Relaxed crystal structures

ScRh3B (P63/mmc), relaxed in r2SCAN:
{"group": "P6_3/mmc", "cell": {"a": 5.736, "c": 14.351}, "sites": [["Sc", "2b", 0, 0, 0.25], ["Sc", "4f", "1/3", "2/3", 0.0786], ["Rh", "6h", 0.493, -0.014, 0.25], ["Rh", "12k", 0.8327, 0.6654, 0.0835], ["B", "2a", 0, 0, 0], ["B", "4f", "1/3", "2/3", 0.8271]]}

LuIr3B (P-6m2), relaxed in r2SCAN:
{"group": "P-6m2", "cell": {"a": 5.363, "c": 2.933}, "sites": [["Lu", "1a", 0, 0, 0], ["Ir", "3k", 0.5055, 0.4945, 0.5], ["B", "1c", "1/3", "2/3", 0]]}

ScRh3B (P3m1), no spin, relaxed in r2SCAN:
{"group": "P3m1", "cell": {"a": 5.669, "c": 10.055}, "sites": [["Sc", "1a", 0, 0, 0.152], ["Sc", "1b", "1/3", "2/3", 0.3587], ["Sc", "1c", "2/3", "1/3", 0.6049], ["Sc", "1a", 0, 0, 0.8175], ["Rh", "3d", 0.4978, 0.5022, 0.121], ["Rh", "3d", 0.8311, 0.1689, 0.3677], ["Rh", "3d", 0.1699, 0.8301, 0.6048], ["Rh", "3d", 0.5042, 0.4958, 0.8545], ["B", "1c", "2/3", "1/3", 0.2365], ["B", "1a", 0, 0, 0.4876], ["B", "1b", "1/3", "2/3", 0.7413], ["B", "1b", "1/3", "2/3", 0.9813]]}

ScRh3B (I4mm), no spin, relaxed in r2SCAN:
{"group": "I4mm", "cell": {"a": 4.078, "c": 16.52}, "sites": [["Sc", "2a", 0, 0, 0.005], ["Sc", "2a", 0, 0, 0.2433], ["Rh", "2a", 0, 0, 0.4854], ["Rh", "2a", 0, 0, 0.7377], ["Rh", "4b", 0, 0.5, 0.1216], ["Rh", "4b", 0, 0.5, 0.3684], ["B", "2a", 0, 0, 0.6034], ["B", "2a", 0, 0, 0.859]]}

ScRh3B (Pm), relaxed in r2SCAN:
{"group": "Pm", "cell": {"a": 16.747, "b": 4.074, "c": 16.774, "beta": 90.32}, "sites": [["Sc", "1a", 0.2353, 0, 0.9412], ["Sc", "1a", 0.4723, 0, 0.8862], ["Sc", "1a", 0.7104, 0, 0.8304], ["Sc", "1a", 0.9461, 0, 0.7732], ["Sc", "1a", 0.1783, 0, 0.7108], ["Sc", "1a", 0.4139, 0, 0.6495], ["Sc", "1a", 0.6501, 0, 0.5935], ["Sc", "1a", 0.8858, 0, 0.5355], ["Sc", "1a", 0.121, 0, 0.4729], ["Sc", "1a", 0.3554, 0, 0.4126], ["Sc", "1a", 0.5923, 0, 0.3566], ["Sc", "1a", 0.8289, 0, 0.298], ["Sc", "1a", 0.0575, 0, 0.2382], ["Sc", "1a", 0.2966, 0, 0.1778], ["Sc", "1a", 0.5327, 0, 0.1205], ["Sc", "1a", 0.7718, 0, 0.0643], ["Rh", "1b", 0.3521, 0.5, 0.9145], ["Rh", "1b", 0.59, 0.5, 0.858], ["Rh", "1b", 0.8268, 0.5, 0.8038], ["Rh", "1b", 0.0646, 0.5, 0.7456], ["Rh", "1b", 0.2972, 0.5, 0.6763], ["Rh", "1b", 0.5318, 0.5, 0.6216], ["Rh", "1b", 0.7673, 0.5, 0.5663], ["Rh", "1b", 0.0035, 0.5, 0.507], ["Rh", "1b", 0.2378, 0.5, 0.4377], ["Rh", "1b", 0.4735, 0.5, 0.3851], ["Rh", "1b", 0.7096, 0.5, 0.3288], ["Rh", "1b", 0.9454, 0.5, 0.2679], ["Rh", "1b", 0.1793, 0.5, 0.1977], ["Rh", "1b", 0.4142, 0.5, 0.1496], ["Rh", "1b", 0.6505, 0.5, 0.0932], ["Rh", "1b", 0.8853, 0.5, 0.0428], ["Rh", "1b", 0.2611, 0.5, 0.0649], ["Rh", "1b", 0.5001, 0.5, 0.004], ["Rh", "1b", 0.7403, 0.5, 0.9461], ["Rh", "1b", 0.9794, 0.5, 0.8834], ["Rh", "1b", 0.2056, 0.5, 0.8288], ["Rh", "1b", 0.4422, 0.5, 0.7679], ["Rh", "1b", 0.6792, 0.5, 0.7114], ["Rh", "1b", 0.9152, 0.5, 0.653], ["Rh", "1b", 0.1496, 0.5, 0.5908], ["Rh", "1b", 0.3848, 0.5, 0.5301], ["Rh", "1b", 0.6212, 0.5, 0.4745], ["Rh", "1b", 0.8574, 0.5, 0.4181], ["Rh", "1b", 0.0917, 0.5, 0.3528], ["Rh", "1b", 0.3279, 0.5, 0.2939], ["Rh", "1b", 0.566, 0.5, 0.2375], ["Rh", "1b", 0.8053, 0.5, 0.182], ["Rh", "1a", 0.3831, 0, 0.0303], ["Rh", "1a", 0.6196, 0, 0.9755], ["Rh", "1a", 0.8556, 0, 0.9177], ["Rh", "1a", 0.0924, 0, 0.8568], ["Rh", "1a", 0.3239, 0, 0.7981], ["Rh", "1a", 0.5609, 0, 0.7395], ["Rh", "1a", 0.7973, 0, 0.6829], ["Rh", "1a", 0.0328, 0, 0.6218], ["Rh", "1a", 0.2675, 0, 0.5591], ["Rh", "1a", 0.5029, 0, 0.503], ["Rh", "1a", 0.7388, 0, 0.4468], ["Rh", "1a", 0.9752, 0, 0.3853], ["Rh", "1a", 0.2069, 0, 0.3237], ["Rh", "1a", 0.4447, 0, 0.2665], ["Rh", "1a", 0.6804, 0, 0.2108], ["Rh", "1a", 0.9161, 0, 0.1541], ["B", "1b", 0.3758, 0.5, 0.0337], ["B", "1b", 0.6207, 0.5, 0.9757], ["B", "1b", 0.8654, 0.5, 0.9242], ["B", "1b", 0.1, 0.5, 0.8892], ["B", "1b", 0.3232, 0.5, 0.7948], ["B", "1b", 0.5609, 0.5, 0.74], ["B", "1b", 0.7983, 0.5, 0.6859], ["B", "1b", 0.0345, 0.5, 0.6298], ["B", "1b", 0.2658, 0.5, 0.5562], ["B", "1b", 0.5034, 0.5, 0.5035], ["B", "1b", 0.74, 0.5, 0.4476], ["B", "1b", 0.9753, 0.5, 0.3885], ["B", "1b", 0.2072, 0.5, 0.3124], ["B", "1b", 0.4487, 0.5, 0.2666], ["B", "1b", 0.6895, 0.5, 0.2089], ["B", "1b", 0.9489, 0.5, 0.1463]]}

ScRh3B (P63/mmc), no spin, relaxed in r2SCAN:
{"group": "P6_3/mmc", "cell": {"a": 5.666, "c": 15.248}, "sites": [["Sc", "2a", 0, 0, 0], ["Sc", "4f", "1/3", "2/3", 0.1421], ["Rh", "6g", 0.5, 0, 0], ["Rh", "12k", 0.8356, 0.6712, 0.1616], ["B", "4f", "2/3", "1/3", 0.0848], ["B", "2b", 0, 0, 0.25]]}

ScRh3B (Cm), no spin, relaxed in r2SCAN:
{"group": "Cm", "cell": {"a": 10.115, "b": 5.7, "c": 9.584, "beta": 100.14}, "sites": [["Sc", "2a", 0, 0, 0], ["Sc", "2a", 0.127, 0, 0.7109], ["Sc", "2a", 0.4247, 0, 0.487], ["Sc", "2a", 0.719, 0, 0.2453], ["Rh", "2a", 0.2143, 0, 0.2329], ["Rh", "2a", 0.5248, 0, 0.9939], ["Rh", "2a", 0.6259, 0, 0.7399], ["Rh", "2a", 0.9211, 0, 0.4856], ["Rh", "4b", 0.1762, 0.2536, 0.4855], ["Rh", "4b", 0.2442, 0.2612, 0.9808], ["Rh", "4b", 0.3937, 0.2444, 0.7402], ["Rh", "4b", 0.4623, 0.2455, 0.2358], ["B", "2a", 0.0684, 0, 0.361], ["B", "2a", 0.3565, 0, 0.0926], ["B", "2a", 0.339, 0, 0.8806], ["B", "2a", 0.779, 0, 0.6305]]}

ScRh3B (P4/m), relaxed in r2SCAN:
{"group": "P4/m", "cell": {"a": 9.154, "c": 12.369}, "sites": [["Sc", "1c", 0.5, 0.5, 0], ["Sc", "4j", 0.3954, 0.8208, 0], ["Sc", "2g", 0, 0, 0.3354], ["Sc", "8l", 0.3995, 0.8012, 0.334], ["Rh", "1a", 0, 0, 0], ["Rh", "4j", 0.2937, 0.1023, 0], ["Rh", "8l", 0.1969, 0.902, 0.1646], ["Rh", "8l", 0.3994, 0.3028, 0.1636], ["Rh", "4i", 0, 0.5, 0.1676], ["Rh", "2h", 0.5, 0.5, 0.3375], ["Rh", "8l", 0.2985, 0.0968, 0.3335], ["Rh", "4k", 0.1995, 0.899, 0.5], ["Rh", "4k", 0.3999, 0.2995, 0.5], ["Rh", "2f", 0, 0.5, 0.5], ["B", "2h", 0.5, 0.5, 0.1817], ["B", "8l", 0.3009, 0.102, 0.1678], ["B", "1d", 0.5, 0.5, 0.5], ["B", "4k", 0.3003, 0.0996, 0.5]]}

ScRh3B (Pmm2), relaxed in PBEsol:
{"group": "Pmm2", "cell": {"a": 4.065, "b": 16.378, "c": 16.278}, "sites": [["Sc", "1c", 0.5, 0, 0.101], ["Sc", "1a", 0, 0, 0.2591], ["Sc", "1a", 0, 0, 0.5035], ["Sc", "1a", 0, 0, 0.7542], ["Sc", "2g", 0, 0.2533, 0.0012], ["Sc", "2g", 0, 0.2508, 0.254], ["Sc", "2g", 0, 0.25, 0.5031], ["Sc", "2g", 0, 0.2501, 0.7522], ["Sc", "1b", 0, 0.5, 0.002], ["Sc", "1b", 0, 0.5, 0.2538], ["Sc", "1b", 0, 0.5, 0.5029], ["Sc", "1b", 0, 0.5, 0.7519], ["Rh", "1a", 0, 0, 1.0031], ["Rh", "1c", 0.5, 0, 0.3772], ["Rh", "1c", 0.5, 0, 0.6278], ["Rh", "1c", 0.5, 0, 0.8768], ["Rh", "2h", 0.5, 0.2544, 0.1284], ["Rh", "2h", 0.5, 0.2503, 0.3788], ["Rh", "2h", 0.5, 0.2499, 0.6279], ["Rh", "2h", 0.5, 0.2505, 0.8755], ["Rh", "1d", 0.5, 0.5, 0.1281], ["Rh", "1d", 0.5, 0.5, 0.3782], ["Rh", "1d", 0.5, 0.5, 0.6274], ["Rh", "1d", 0.5, 0.5, 0.8769], ["Rh", "2h", 0.5, 0.1308, 0.0036], ["Rh", "2h", 0.5, 0.1238, 0.2515], ["Rh", "2h", 0.5, 0.125, 0.5028], ["Rh", "2h", 0.5, 0.125, 0.7531], ["Rh", "2h", 0.5, 0.3764, 0.0023], ["Rh", "2h", 0.5, 0.3754, 0.2531], ["Rh", "2h", 0.5, 0.3753, 0.503], ["Rh", "2h", 0.5, 0.3757, 0.7523], ["Rh", "2g", 0, 0.1254, 0.1221], ["Rh", "2g", 0, 0.1247, 0.3769], ["Rh", "2g", 0, 0.1248, 0.628], ["Rh", "2g", 0, 0.1243, 0.8814], ["Rh", "2g", 0, 0.3769, 0.1284], ["Rh", "2g", 0, 0.3749, 0.3782], ["Rh", "2g", 0, 0.3749, 0.6275], ["Rh", "2g", 0, 0.3757, 0.8765], ["B", "2h", 0.5, 0.1343, 0.1297], ["B", "2h", 0.5, 0.1255, 0.3777], ["B", "2h", 0.5, 0.1249, 0.6279], ["B", "2h", 0.5, 0.1246, 0.8778], ["B", "2h", 0.5, 0.3777, 0.1276], ["B", "2h", 0.5, 0.3751, 0.3779], ["B", "2h", 0.5, 0.375, 0.6276], ["B", "2h", 0.5, 0.375, 0.8775]]}

ScRh3B (P4/m), relaxed in PBEsol:
{"group": "P4/m", "cell": {"a": 9.071, "c": 8.174}, "sites": [["Sc", "2g", 0, 0, 0.2866], ["Sc", "8l", 0.404, 0.7962, 0.2493], ["Rh", "4j", 0.2003, 0.9061, 0], ["Rh", "4j", 0.4043, 0.3139, 0], ["Rh", "2e", 0, 0.5, 0], ["Rh", "2h", 0.5, 0.5, 0.245], ["Rh", "8l", 0.3008, 0.1011, 0.2498], ["Rh", "4k", 0.2057, 0.8973, 0.5], ["Rh", "4k", 0.4004, 0.3003, 0.5], ["Rh", "2f", 0, 0.5, 0.5], ["B", "1a", 0, 0, 0], ["B", "4j", 0.3076, 0.1183, 0], ["B", "1d", 0.5, 0.5, 0.5], ["B", "4k", 0.3007, 0.1005, 0.5]]}

ScRh3B (Pmmm), relaxed in PBEsol:
{"group": "Pmmm", "cell": {"a": 5.734, "b": 11.539, "c": 16.391}, "sites": [["Sc", "1a", 0, 0, 0], ["Sc", "1c", 0, 0, 0.5], ["Sc", "1e", 0, 0.5, 0], ["Sc", "1h", 0.5, 0.5, 0.5], ["Sc", "2o", 0.5, 0.2492, 0], ["Sc", "2p", 0.5, 0.2347, 0.5], ["Sc", "2q", 0, 0, 0.2491], ["Sc", "2r", 0, 0.5, 0.248], ["Sc", "4v", 0.5, 0.249, 0.2492], ["Rh", "1b", 0.5, 0, 0], ["Rh", "1d", 0.5, 0, 0.5], ["Rh", "1f", 0.5, 0.5, 0], ["Rh", "1g", 0, 0.5, 0.5], ["Rh", "2m", 0, 0.2501, 0], ["Rh", "2n", 0, 0.2565, 0.5], ["Rh", "2s", 0.5, 0, 0.2498], ["Rh", "2t", 0.5, 0.5, 0.2456], ["Rh", "4u", 0, 0.247, 0.2494], ["Rh", "8A", 0.2468, 0.3781, 0.3761], ["Rh", "8A", 0.2501, 0.1248, 0.1243], ["Rh", "8A", 0.2495, 0.1256, 0.375], ["Rh", "8A", 0.2499, 0.3747, 0.1245], ["B", "2s", 0.5, 0, 0.1249], ["B", "2s", 0.5, 0, 0.3743], ["B", "2t", 0.5, 0.5, 0.1219], ["B", "2t", 0.5, 0.5, 0.3638], ["B", "4u", 0, 0.2498, 0.1248], ["B", "4u", 0, 0.2504, 0.3745]]}

ScRh3B (Pmm2), relaxed in r2SCAN:
{"group": "Pmm2", "cell": {"a": 4.088, "b": 16.472, "c": 16.366}, "sites": [["Sc", "1c", 0.5, 0, 0.101], ["Sc", "1a", 0, 0, 0.2606], ["Sc", "1a", 0, 0, 0.5042], ["Sc", "1a", 0, 0, 0.7547], ["Sc", "2g", 0, 0.2533, 0.0015], ["Sc", "2g", 0, 0.2507, 0.2543], ["Sc", "2g", 0, 0.25, 0.5035], ["Sc", "2g", 0, 0.2502, 0.7525], ["Sc", "1b", 0, 0.5, 0.0023], ["Sc", "1b", 0, 0.5, 0.2542], ["Sc", "1b", 0, 0.5, 0.5031], ["Sc", "1b", 0, 0.5, 0.7521], ["Rh", "1a", 0, 0, 0.0012], ["Rh", "1c", 0.5, 0, 0.3779], ["Rh", "1c", 0.5, 0, 0.6283], ["Rh", "1c", 0.5, 0, 0.8769], ["Rh", "2h", 0.5, 0.2546, 0.1286], ["Rh", "2h", 0.5, 0.2503, 0.3792], ["Rh", "2h", 0.5, 0.2499, 0.6282], ["Rh", "2h", 0.5, 0.2507, 0.8753], ["Rh", "1d", 0.5, 0.5, 0.1285], ["Rh", "1d", 0.5, 0.5, 0.3784], ["Rh", "1d", 0.5, 0.5, 0.6273], ["Rh", "1d", 0.5, 0.5, 0.8775], ["Rh", "2h", 0.5, 0.1309, 0.004], ["Rh", "2h", 0.5, 0.1236, 0.2518], ["Rh", "2h", 0.5, 0.125, 0.5032], ["Rh", "2h", 0.5, 0.1252, 0.7536], ["Rh", "2h", 0.5, 0.3763, 0.0027], ["Rh", "2h", 0.5, 0.3753, 0.2533], ["Rh", "2h", 0.5, 0.3752, 0.5032], ["Rh", "2h", 0.5, 0.3761, 0.7524], ["Rh", "2g", 0, 0.1253, 0.1247], ["Rh", "2g", 0, 0.1247, 0.3774], ["Rh", "2g", 0, 0.1248, 0.6284], ["Rh", "2g", 0, 0.1262, 0.8804], ["Rh", "2g", 0, 0.3769, 0.1286], ["Rh", "2g", 0, 0.3748, 0.3786], ["Rh", "2g", 0, 0.3752, 0.6276], ["Rh", "2g", 0, 0.3757, 0.8769], ["B", "2h", 0.5, 0.1349, 0.1302], ["B", "2h", 0.5, 0.1256, 0.3781], ["B", "2h", 0.5, 0.1249, 0.6284], ["B", "2h", 0.5, 0.1246, 0.8785], ["B", "2h", 0.5, 0.3778, 0.128], ["B", "2h", 0.5, 0.3752, 0.3781], ["B", "2h", 0.5, 0.3749, 0.6279], ["B", "2h", 0.5, 0.3751, 0.8777]]}
